Relaxed structures from a DFT study of these cases:
- an O vacancy with 2 N in place of 2 O beside it near the interface of amorphous HfO2 on amorphous InGa3Zn2O8
- an O vacancy near the interface of amorphous HfO2 on amorphous InGa3Zn2O8

They can include metastable forms and reference structures, such as a clean host or a free molecule. Learned potentials proposed many of the starting structures, and made any amorphous part.

A periodic cell (Ga30Hf40In10N2O157Zn20), relaxed in r2SCAN:
259
Lattice="11 0 0 0 11 0 0 0 25.96" pbc="T T T"
O 6.267 8.41 0.023
Ga 0.85 4.849 0.196
O 0.634 1.334 0.368
Ga 1.807 9.36 0.551
O 4.512 5.746 0.729
O 4.263 10.975 0.665
O 10.277 5.841 0.948
O 0.464 8.112 0.861
O 3.434 8.449 0.913
Zn 4.782 1.872 0.989
In 9.742 2.422 1.08
O 7.706 9.958 1.329
Zn 7.297 0.842 1.721
O 1.829 5.512 1.673
O 7.165 5.835 1.725
Zn 7.06 7.96 1.792
In 9.8 9.775 1.816
O 1.075 10.374 1.944
Ga 1.418 1.284 2.125
O 6.246 2.583 2.135
Zn 5.736 4.533 2.135
Ga 4.497 9.751 2.096
O 3.172 2.014 2.177
Ga 0.514 6.775 2.271
O 8.993 7.748 2.338
O 9.382 0.834 2.442
O 0.619 3.035 2.36
O 8.917 3.714 2.538
Ga 8.886 5.603 2.538
In 3.481 6.738 2.463
Zn 2.632 3.826 2.697
O 5.232 8.046 2.869
O 5.764 0.028 2.969
O 1.733 7.839 3.15
O 4.24 4.857 3.376
O 3.365 10.135 3.505
Zn 7.598 2.832 3.625
O 10.592 5.797 3.556
Zn 4.056 0.989 3.704
Ga 1.527 9.644 3.733
Ga 0.169 4.065 3.858
O 10.319 9.597 3.961
O 1.203 0.736 4.067
O 8.184 6.006 4.321
Ga 6.737 10.607 4.449
In 10.103 0.755 4.473
In 9.053 7.916 4.491
O 1.894 4.265 4.57
Ga 5.469 7.814 4.728
O 7.1 8.847 4.681
O 8.008 0.958 4.853
O 3.511 6.853 4.861
O 10.247 2.927 4.966
O 6.586 3.579 5.026
Ga 3.473 5.004 5.182
O 3.692 1.963 5.261
Ga 7.247 5.148 5.613
O 1.625 9.244 5.587
O 5.922 6.396 5.773
O 5.872 0.197 5.967
In 1.928 1.218 6.032
Zn 5.073 2.913 6.132
Ga 2.779 7.97 6.109
O 4.593 8.621 6.366
O 10.832 0.276 6.491
O 9.712 7.856 6.453
Ga 7.466 1.131 6.687
Ga 10.461 3.345 6.732
Zn 0.007 9.264 6.651
O 4.075 4.503 6.883
Ga 4.751 10.318 7.094
O 10.555 5.104 7.19
O 1.101 2.674 7.296
O 9.059 2.28 7.414
O 7.936 5.143 7.361
O 3.038 10.934 7.38
O 6.36 2.375 7.467
Zn 5.61 7.152 7.476
Ga 9.178 6.532 7.609
O 8.297 10.675 7.632
O 2.148 7.27 7.686
Ga 9.853 0.599 8.083
Zn 1.019 5.722 8.14
O 7.371 7.649 8.278
O 0.483 9.595 8.575
O 5.741 10.384 8.646
In 7.781 3.456 8.772
Ga 4.193 4.508 8.847
Ga 7.484 9.456 8.854
Ga 2.228 10.157 8.866
Zn 5.493 1.432 8.988
O 4.614 6.493 9.031
Zn 1.137 2.153 9.091
O 3.996 2.681 9.18
O 10.287 6.841 9.16
O 2.374 5.315 9.545
Ga 2.859 7.256 9.458
O 3.563 9.021 9.505
O 10.445 1.212 9.633
O 7.378 1.595 9.729
O 6.154 4.507 9.736
Ga 10.744 8.617 9.975
O 2.09 0.471 10.075
O 9.005 9.38 10.117
In 6.518 6.624 10.154
O 9.067 4.093 10.366
O 6.502 8.82 10.548
O 1.395 7.854 10.635
Ga 9.73 5.798 10.662
Ga 4.865 9.74 10.685
O 1.393 2.807 10.809
O 5.057 0.61 10.982
Zn 0.405 0.453 11.134
In 3.331 1.893 11.113
O 8.346 6.854 11.151
Ga 1.816 4.492 11.268
Ga 6.853 1.163 11.38
O 3.722 4.023 11.556
O 0.214 5.365 11.629
Zn 6.326 4.088 11.661
Ga 8.062 8.886 11.692
O 0.05 9.624 11.917
In 9.298 2.922 12.139
O 5.672 6.086 12.058
O 4.474 9.092 12.362
O 7.565 10.816 12.415
Ga 1.182 8.093 12.517
N 7.159 2.606 12.606
O 10.645 1.402 12.747
Ga 4.071 5.356 12.725
O 2.477 6.432 12.84
O 2.697 0.87 12.889
Zn 5.827 7.872 13.222
O 1.502 3.776 13.273
O 10.695 7.314 13.353
O 7.724 8.249 13.355
Zn 10.207 10.471 13.444
Zn 3.444 10.143 13.567
O 9.692 4.205 13.731
Hf 0.316 5.428 13.776
Hf 1.402 1.945 13.978
O 2.061 8.637 14.12
Hf 7.198 0.86 14.253
N 4.391 5.255 14.525
Zn 8.981 7.382 14.552
O 5.46 2.037 14.812
O 8.839 10.744 14.781
Hf 3.247 6.962 14.858
O 4.984 8.035 14.966
O 0.507 10.939 15.013
Hf 5.748 4.01 15.203
O 8.332 2.195 15.346
O 1.638 5.696 15.348
O 6.032 10.653 15.367
O 2.76 2.236 15.52
O 7.385 5.069 15.504
O 10.086 5.931 15.543
O 3.293 10.473 15.484
O 0.132 2.42 15.58
Hf 9.172 4.081 15.812
Hf 9.878 0.913 16.083
Hf 1.509 9.542 16.124
Hf 4.422 0.949 16.196
O 7.954 7.912 16.16
Hf 6.166 8.881 16.467
O 2.651 7.727 16.678
O 10.953 8.137 16.667
Hf 0.665 6.246 17.043
Hf 1.726 3.037 17.113
O 5.412 4.062 17.113
O 10.933 4.181 17.106
O 10.163 10.435 17.467
O 5.872 1.26 17.632
O 5.457 7.234 17.576
O 8.423 4.341 17.694
Hf 9.135 8.553 17.737
O 2.16 10.213 17.846
O 9.44 1.884 17.868
O 3.441 1.99 17.922
Hf 6.843 5.686 17.852
O 7.505 9.776 17.898
O 2.162 4.874 18
O 4.929 9.763 17.958
O 0.958 1.805 18.483
Hf 3.651 8.144 18.47
O 8.225 6.918 18.698
Hf 5.239 2.885 18.833
Hf 10.013 3.697 18.919
O 10.731 5.833 18.908
O 1.631 7.592 19.025
Hf 10.038 0.465 19.227
Hf 6.382 10.993 19.222
Hf 2.632 0.559 19.328
O 6.072 4.83 19.466
O 10.115 8.51 19.548
O 3.813 6.512 19.691
O 6.887 2.14 19.805
Hf 1.751 5.673 19.906
O 4.589 0.982 20.002
O 3.207 9.498 20.104
O 8.341 10.856 20.131
O 0.741 10.849 20.169
O 0.696 3.938 20.306
O 8.813 4.584 20.264
O 9.828 2.128 20.445
O 4.17 3.489 20.459
Hf 9.449 6.556 20.452
Hf 0.938 8.828 20.546
O 6.114 9.793 20.939
O 2.322 1.674 21.128
Hf 4.712 5.371 21.205
Hf 7.576 3.305 21.295
O 0.382 6.837 21.28
O 8.035 7.731 21.326
Hf 0.511 2.336 21.538
O 2.624 5.613 21.74
Hf 8.08 9.674 21.815
Hf 4.343 9.086 21.873
O 10.255 9.503 21.946
Hf 4.177 2.049 22.017
O 6.61 4.937 22.012
O 5.276 7.223 22.028
O 2.271 8.465 22.162
O 6.198 2.171 22.507
O 9.12 5.753 22.476
O 4.194 10.998 22.525
O 8.684 2.846 22.927
O 4.215 4.008 22.922
Hf 7.225 6.711 22.957
O 0.449 3.514 23.128
Hf 1.613 6.78 23.082
O 0.408 0.96 23.227
O 7.189 8.737 23.504
O 8.651 10.797 23.496
Hf 10.647 10.174 23.756
Hf 9.628 4.411 23.879
O 3.148 1.737 24.024
O 0.31 8.22 23.976
O 4.271 8.949 24.017
Hf 7.09 2.21 24.405
O 3.088 6.381 24.407
O 0.297 5.805 24.517
O 5.784 5.986 24.47
Hf 3.904 10.881 24.565
O 6.048 0.329 24.692
Hf 1.251 2.201 24.66
O 8.458 6.584 24.749
Hf 4.129 4.498 24.814
O 1.904 10.292 24.946
O 8.007 3.939 25.062
Hf 7.483 9.98 25.163
O 5.41 3.008 25.407
Hf 10.174 7.363 25.4
Hf 4.621 7.473 25.356
O 10.654 3.503 25.52
O 2.313 3.836 25.477
O 9.579 9.424 25.497
Zn 7.173 5.487 25.822
O 8.2 1.278 25.876

A periodic cell (Ga30Hf40In10N2O157Zn20), relaxed in r2SCAN:
259
Lattice="11 0 0 0 11 0 0 0 25.96" pbc="T T T"
O 6.287 8.341 0.005
Ga 0.83 4.807 0.221
O 0.606 1.312 0.381
Ga 1.797 9.324 0.568
O 4.49 5.714 0.735
O 4.26 10.972 0.67
O 0.555 7.987 0.781
O 3.449 8.442 0.922
Zn 4.739 1.873 1.002
O 10.239 5.802 0.964
In 9.682 2.44 1.094
O 7.646 9.959 1.328
Zn 7.244 0.851 1.726
O 1.814 5.497 1.685
O 7.164 5.864 1.706
Zn 7.06 7.968 1.811
In 9.745 9.831 1.834
O 0.998 10.34 1.935
Ga 1.37 1.294 2.126
O 6.197 2.615 2.143
Zn 5.707 4.572 2.117
Ga 4.484 9.771 2.118
O 3.128 2.026 2.183
Ga 0.487 6.765 2.27
O 9.037 7.801 2.32
O 0.562 3.049 2.365
O 9.312 0.866 2.47
Ga 8.868 5.604 2.545
In 3.453 6.779 2.469
O 8.859 3.719 2.568
Zn 2.626 3.847 2.699
O 5.229 8.087 2.88
O 5.734 0.068 3.012
O 1.682 7.851 3.16
O 4.224 4.924 3.378
O 3.304 10.171 3.482
O 10.561 5.805 3.569
Zn 4.02 1.014 3.72
Zn 7.516 2.873 3.657
Ga 1.462 9.662 3.738
Ga 0.158 4.083 3.879
O 1.144 0.78 4.047
O 10.278 9.672 3.993
O 8.128 6.102 4.274
In 10.06 0.827 4.518
In 9.048 7.976 4.496
Ga 6.723 10.686 4.499
O 1.891 4.311 4.553
O 7.099 8.924 4.687
Ga 5.456 7.899 4.75
O 7.985 1.048 4.906
O 3.516 6.955 4.865
O 10.251 2.997 5.044
O 6.534 3.679 5.05
Ga 3.456 5.098 5.156
O 3.68 2.01 5.268
Ga 7.23 5.25 5.602
O 1.574 9.316 5.591
O 5.936 6.519 5.831
O 5.89 0.271 6.027
In 1.864 1.332 5.987
Ga 2.783 8.088 6.112
Zn 5.034 2.992 6.173
O 4.578 8.762 6.366
O 9.695 7.97 6.473
O 10.812 0.383 6.567
Zn 10.983 9.379 6.714
Ga 7.474 1.217 6.761
Ga 10.412 3.481 6.818
O 4 4.607 6.854
Ga 4.709 10.455 7.134
O 10.651 5.257 7.219
O 2.975 0.053 7.343
O 1.073 2.777 7.286
O 8.053 5.229 7.269
O 6.33 2.443 7.509
O 9.041 2.377 7.482
Zn 5.66 7.314 7.521
Ga 9.233 6.626 7.627
O 2.108 7.427 7.684
O 8.308 10.835 7.79
Zn 1.236 5.7 8.027
Ga 9.905 0.788 8.218
O 7.378 7.749 8.402
O 0.409 9.759 8.68
O 5.672 10.567 8.708
In 7.69 3.641 8.774
Ga 4.262 4.7 8.809
Ga 2.172 10.332 8.846
Zn 1.88 2.507 8.94
Ga 7.474 9.565 8.919
O 4.596 6.791 9.024
Zn 5.46 1.631 9.096
O 3.855 2.842 9.079
O 10.056 7.046 9.296
O 6.046 4.758 9.434
Ga 2.87 7.443 9.448
O 2.471 5.465 9.511
O 3.469 9.245 9.562
O 10.385 1.292 9.865
O 9.379 4.106 9.929
O 2.131 0.714 10.008
O 7.256 1.985 9.988
Ga 10.691 8.711 10.072
O 8.956 9.535 10.247
In 6.465 6.696 10.267
Ga 9.69 5.79 10.609
O 1.362 7.832 10.613
O 6.486 9.058 10.564
Ga 4.849 10.022 10.628
O 1.412 3.142 10.7
O 5 0.919 11.021
Zn 0.555 0.316 11.082
In 3.264 2.062 11.287
Ga 2.017 4.862 11.332
In 10.399 2.946 11.359
O 3.713 4.086 11.533
O 8.143 6.138 11.493
Ga 6.576 1.939 11.641
O 0.146 5.258 11.574
Ga 7.842 9.633 11.745
O 0.091 9.57 11.913
O 5.366 6.498 12.004
O 4.535 9.387 12.323
O 7.383 0.369 12.447
Ga 1.139 7.968 12.507
Ga 5.018 4.779 12.576
O 10.79 1.294 12.669
N 6.415 3.403 12.803
Zn 7.909 4.686 12.842
O 2.169 6.262 12.789
O 2.618 0.837 12.872
Zn 5.73 8.047 13.138
O 7.645 8.575 13.185
O 1.401 3.619 13.3
O 10.577 7.26 13.339
O 9.668 4.028 13.434
Zn 10.324 10.473 13.447
Zn 3.337 10.121 13.531
Hf 0.302 5.333 13.729
O 2.08 8.523 14.047
Hf 1.351 1.843 14.052
Zn 8.96 7.665 14.33
Hf 7.132 0.614 14.446
N 4.463 5.021 14.383
Hf 3.29 6.661 14.641
O 8.872 10.568 14.754
O 5.408 1.774 14.877
O 4.979 7.843 14.921
O 7.541 4.834 15.02
Hf 5.842 3.786 15.053
O 0.517 10.833 15.072
O 1.704 5.516 15.302
O 8.241 2.005 15.393
O 3.289 10.331 15.448
O 10.929 2.341 15.495
O 10.202 5.678 15.482
O 6.002 10.399 15.473
O 2.701 2.076 15.6
Hf 9.25 3.891 15.7
O 8.017 7.812 16.014
Hf 9.848 0.758 16.106
Hf 1.577 9.34 16.077
Hf 4.367 0.764 16.269
Hf 6.158 8.61 16.452
O 2.691 7.535 16.587
O 10.975 7.983 16.625
Hf 0.713 6.089 16.978
O 5.64 3.877 17.085
O 10.996 4.007 17.137
Hf 1.767 2.922 17.194
O 8.441 4.269 17.513
O 10.109 10.296 17.498
O 5.465 7.002 17.565
O 5.869 1.071 17.653
Hf 9.154 8.394 17.697
O 2.206 10.068 17.802
O 9.425 1.761 17.879
O 7.482 9.547 17.894
O 3.466 1.872 17.966
O 2.214 4.766 18.008
Hf 6.812 5.491 17.958
O 4.927 9.548 17.965
Hf 3.625 7.972 18.427
O 0.964 1.621 18.462
O 8.217 6.8 18.658
Hf 5.263 2.731 18.832
Hf 9.977 3.587 18.878
O 10.727 5.726 18.863
O 1.627 7.475 18.995
Hf 10.027 0.343 19.244
Hf 6.365 10.794 19.204
Hf 2.623 0.4 19.345
O 6.051 4.683 19.542
O 10.112 8.381 19.526
O 3.794 6.377 19.697
O 6.89 2.023 19.815
Hf 1.729 5.566 19.895
O 4.583 0.833 20.008
O 3.18 9.361 20.094
O 8.316 10.722 20.104
O 0.667 3.824 20.249
O 8.733 4.489 20.159
O 0.741 10.707 20.154
Hf 9.439 6.453 20.408
O 9.816 2.023 20.451
O 4.166 3.363 20.456
Hf 0.933 8.701 20.53
O 6.096 9.67 20.959
O 2.292 1.572 21.113
Hf 4.668 5.251 21.24
Hf 7.554 3.217 21.299
O 0.366 6.733 21.262
O 8.03 7.633 21.304
Hf 0.493 2.266 21.544
O 2.578 5.501 21.743
Hf 8.072 9.573 21.816
Hf 4.317 8.985 21.876
O 10.233 9.437 21.926
Hf 4.155 1.945 22.009
O 6.58 4.838 22.039
O 5.253 7.122 22.027
O 2.248 8.364 22.168
O 9.103 5.618 22.396
O 6.171 2.091 22.503
O 4.153 10.905 22.522
O 8.648 2.786 22.948
O 4.181 3.923 22.926
Hf 7.215 6.618 22.929
O 0.424 3.46 23.121
Hf 1.585 6.688 23.088
O 0.387 0.899 23.233
O 7.208 8.638 23.509
O 8.639 10.718 23.493
Hf 10.625 10.108 23.743
Hf 9.591 4.375 23.895
O 0.26 8.147 23.946
O 3.12 1.667 24.018
O 4.263 8.884 24.02
Hf 7.061 2.156 24.407
O 3.085 6.326 24.395
O 0.282 5.748 24.532
O 5.778 5.925 24.475
Hf 3.883 10.82 24.567
O 6.031 0.262 24.671
Hf 1.225 2.157 24.665
O 8.498 6.435 24.68
Hf 4.108 4.449 24.813
O 1.889 10.239 24.954
O 7.99 3.866 25.101
Hf 7.463 9.929 25.16
O 5.381 2.956 25.399
Hf 10.158 7.324 25.411
Hf 4.625 7.42 25.364
O 10.634 3.465 25.524
O 2.294 3.789 25.486
O 9.571 9.374 25.523
Zn 7.174 5.444 25.819
O 8.168 1.232 25.88

A periodic cell (Ga30Hf40In10N2O157Zn20), relaxed in r2SCAN:
259
Lattice="11 0 0 0 11 0 0 0 25.96" pbc="T T T"
O 6.276 8.396 0.008
Ga 0.889 4.824 0.182
O 0.672 1.325 0.368
Ga 1.819 9.35 0.539
O 4.53 5.733 0.744
O 4.273 10.981 0.661
O 10.305 5.819 0.936
O 0.47 8.109 0.872
O 3.448 8.446 0.904
Zn 4.794 1.871 0.986
In 9.766 2.438 1.085
O 7.728 9.942 1.308
Zn 7.318 0.835 1.704
O 1.852 5.506 1.663
O 7.185 5.84 1.71
Zn 7.076 7.958 1.772
In 9.822 9.762 1.796
O 1.105 10.369 1.936
Ga 1.446 1.287 2.112
O 6.234 2.616 2.142
Zn 5.713 4.562 2.061
Ga 4.506 9.772 2.095
O 3.194 2.031 2.192
Ga 0.529 6.764 2.264
O 9.002 7.736 2.343
O 9.383 0.831 2.419
O 0.622 3.036 2.359
Ga 8.894 5.607 2.544
In 3.493 6.76 2.45
O 8.916 3.714 2.558
Zn 2.657 3.844 2.7
O 5.242 8.074 2.865
O 5.786 0.053 2.954
O 1.745 7.836 3.149
O 4.26 4.907 3.387
O 3.38 10.161 3.513
Zn 7.543 2.88 3.627
O 10.601 5.801 3.552
Zn 4.084 1.021 3.724
Ga 1.536 9.643 3.72
Ga 0.183 4.072 3.857
O 10.324 9.609 3.941
O 1.19 0.753 4.033
O 8.191 6.011 4.325
In 10.089 0.791 4.429
In 9.046 7.939 4.482
Ga 6.745 10.647 4.451
O 1.91 4.293 4.56
Ga 5.447 7.869 4.727
O 7.096 8.888 4.707
O 8.009 1.002 4.849
O 3.501 6.92 4.899
O 10.278 2.972 5.011
O 6.622 3.535 5.149
Ga 3.477 5.068 5.162
O 3.68 1.984 5.292
Ga 7.229 5.173 5.607
O 1.635 9.293 5.587
O 5.919 6.439 5.75
O 5.839 0.291 5.927
In 1.889 1.213 5.979
Zn 5.036 2.931 6.232
Ga 2.785 8.03 6.165
O 10.818 0.271 6.419
O 9.72 7.886 6.442
O 4.593 8.703 6.371
Ga 7.434 1.225 6.67
Zn 0.029 9.264 6.663
Ga 10.456 3.448 6.774
O 4.069 4.583 6.856
Ga 4.702 10.429 7.063
O 0.996 2.571 7.31
O 2.987 0.008 7.408
O 9.049 2.362 7.432
O 7.924 5.204 7.353
O 10.541 5.164 7.366
Zn 5.628 7.209 7.449
O 6.325 2.363 7.606
O 8.253 10.811 7.649
Ga 9.096 6.65 7.652
O 2.087 7.445 7.769
Ga 9.919 0.666 7.975
O 7.38 7.683 8.23
Zn 0.942 5.939 8.305
O 0.362 9.795 8.604
O 5.723 10.466 8.585
Ga 7.333 9.468 8.732
Zn 2.032 2.613 8.844
In 7.758 3.575 8.77
Ga 4.247 4.684 8.807
Ga 2.14 10.328 8.94
O 3.914 2.866 9.04
O 4.583 6.634 8.97
Zn 5.453 1.486 9.152
O 10.187 7.038 9.217
Ga 2.836 7.411 9.557
O 3.455 9.195 9.611
O 9.93 1.103 9.739
O 6.043 4.549 9.708
O 2.378 5.507 9.669
O 1.9 0.797 9.942
Ga 10.654 8.826 10.038
O 8.752 9.646 10.033
O 7.249 1.948 10.117
In 6.352 6.617 10.28
O 8.929 4.229 10.43
O 6.352 8.862 10.503
Ga 8.377 0.571 10.57
O 1.447 3.138 10.636
Ga 9.601 5.925 10.68
O 1.319 7.997 10.699
O 4.799 0.746 10.823
Ga 4.808 9.905 10.755
Zn 0.36 1.499 10.958
O 8.225 7.016 11.126
In 3.182 1.899 11.343
Zn 5.992 3.219 11.378
Ga 1.695 4.785 11.408
O 4.076 3.757 11.655
O 0.038 5.572 11.696
Ga 7.897 8.891 11.671
O 10.621 9.486 11.862
O 5.227 6.561 11.988
O 7.83 10.904 12.183
In 8.808 3.171 12.338
Ga 0.864 8.2 12.535
O 4.51 9.488 12.498
O 10.291 1.583 12.551
Ga 4.201 5.229 12.713
O 2.443 6.07 12.685
O 2.254 0.852 12.878
N 6.84 2.833 13.058
Zn 9.791 10.711 13.123
O 1.192 3.712 13.216
Zn 5.626 8.047 13.232
O 7.539 8.349 13.362
O 10.57 7.337 13.559
Zn 3.167 10.221 13.575
O 9.39 4.482 13.772
Hf 0.168 5.414 13.852
O 1.998 8.539 13.975
Hf 1.07 1.944 14.122
Hf 6.953 0.963 14.155
N 4.439 5.19 14.534
Zn 8.865 7.471 14.486
O 8.604 10.799 14.653
Hf 3.184 6.866 14.776
O 5.157 1.875 14.929
O 4.866 7.988 15.009
O 0.313 0.005 15.065
Hf 5.812 3.853 15.061
O 10.428 2.447 15.228
O 1.612 5.66 15.307
O 5.968 10.533 15.326
O 7.906 2.15 15.502
O 3.044 10.513 15.479
O 2.272 2.384 15.614
O 7.319 5.06 15.651
O 10.116 5.788 15.719
Hf 9.117 3.997 15.863
Hf 9.582 0.833 16.043
O 7.968 7.862 16.135
Hf 1.339 9.556 16.172
Hf 4.501 0.604 16.348
Hf 6.152 8.781 16.414
O 2.579 7.681 16.611
O 10.917 8.057 16.709
Hf 0.697 6.188 17.048
O 0.066 3.938 17.132
O 5.474 3.912 17.073
Hf 1.897 3.047 17.398
O 10.111 10.354 17.43
O 5.456 7.198 17.594
O 5.998 1.148 17.68
Hf 6.828 5.582 17.746
O 4.775 9.774 17.697
O 8.472 4.272 17.759
Hf 9.104 8.455 17.764
O 3.528 1.818 17.932
O 9.452 1.812 17.88
O 7.437 9.655 17.934
O 2.061 10.094 17.902
O 2.274 4.948 18.018
Hf 3.622 8.09 18.394
O 1.01 1.659 18.588
O 8.231 6.815 18.681
Hf 5.338 2.808 18.801
Hf 10.053 3.604 18.919
O 10.767 5.736 18.895
O 1.645 7.545 19.035
Hf 10.171 0.408 19.18
Hf 6.525 10.987 19.287
Hf 2.708 0.422 19.378
O 6.109 4.744 19.435
O 10.125 8.428 19.557
O 3.839 6.488 19.692
O 6.981 2.082 19.827
Hf 1.788 5.647 19.931
O 4.685 0.908 20.025
O 3.327 9.434 20.063
O 8.456 10.796 20.123
O 0.821 3.841 20.241
O 0.803 10.759 20.248
O 8.9 4.505 20.315
O 9.904 2.05 20.445
O 4.21 3.421 20.418
Hf 9.458 6.481 20.432
Hf 0.932 8.751 20.557
O 6.191 9.739 20.936
O 2.403 1.57 21.126
Hf 4.762 5.316 21.144
Hf 7.621 3.268 21.31
O 0.398 6.754 21.292
O 8.073 7.671 21.327
Hf 0.593 2.257 21.504
O 2.674 5.565 21.748
Hf 8.15 9.616 21.812
Hf 4.41 9.024 21.853
Hf 4.247 1.992 21.99
O 6.645 4.901 21.995
O 5.315 7.166 22.02
O 10.299 9.41 21.971
O 2.316 8.408 22.123
O 6.249 2.125 22.516
O 9.134 5.714 22.515
O 4.259 10.94 22.52
O 8.726 2.778 22.932
O 4.263 3.954 22.891
Hf 7.246 6.676 22.96
O 0.505 3.456 23.09
Hf 1.659 6.741 23.077
O 0.456 0.916 23.217
O 7.185 8.72 23.473
O 8.702 10.747 23.491
Hf 9.699 4.335 23.839
Hf 10.704 10.134 23.762
O 3.199 1.696 24.012
O 0.393 8.191 24
O 4.281 8.9 24.008
Hf 7.124 2.198 24.414
O 3.117 6.335 24.412
O 0.324 5.765 24.498
O 5.806 5.949 24.475
Hf 1.301 2.158 24.648
Hf 3.948 10.841 24.55
O 6.091 0.302 24.705
Hf 4.165 4.464 24.768
O 8.449 6.676 24.771
O 1.928 10.285 24.936
O 8.054 3.95 25.024
Hf 7.517 9.936 25.136
O 5.448 2.996 25.408
Hf 10.211 7.33 25.389
Hf 4.641 7.441 25.358
O 10.698 3.473 25.507
O 2.351 3.806 25.461
O 9.625 9.408 25.494
Zn 7.237 5.489 25.808
O 8.232 1.298 25.889
